Relaxed structures: Ni3Sn4 with Zn on 1 of 9 Ni sites

The cell and atoms relaxed within their starting symmetry. The learned potential PET-MAD chose the sites of any additives.

The crystal (Ni8Sn12Zn), relaxed in r2SCAN:
21
Lattice="6.658 -0.0034 -0.0002 1.633 7.0599 -0.0109 2.5079 1.7879 8.0893" pbc="T T T"
Ni 8.291 7.031 0.031
Ni 0.828 2.478 0.86
Sn 5.376 4.071 0.874
Sn 2.367 0.312 1.106
Sn 1.78 4.959 1.57
Sn 5.454 1.19 1.922
Ni 3.285 2.805 1.863
Ni 4.117 5.297 2.664
Sn 7.864 2.36 3.512
Ni 5.035 7.826 3.512
Sn 6.479 5.6 3.638
Sn 4.333 3.237 4.28
Sn 3.002 6.549 4.521
Ni 7.445 8.052 4.624
Ni 6.689 3.631 5.393
Zn 7.513 6.006 6.179
Sn 5.264 7.697 6.17
Sn 9.117 3.749 6.469
Sn 6.823 1.602 7.039
Ni 9.842 6.329 7.21
Sn 5.376 4.72 7.331
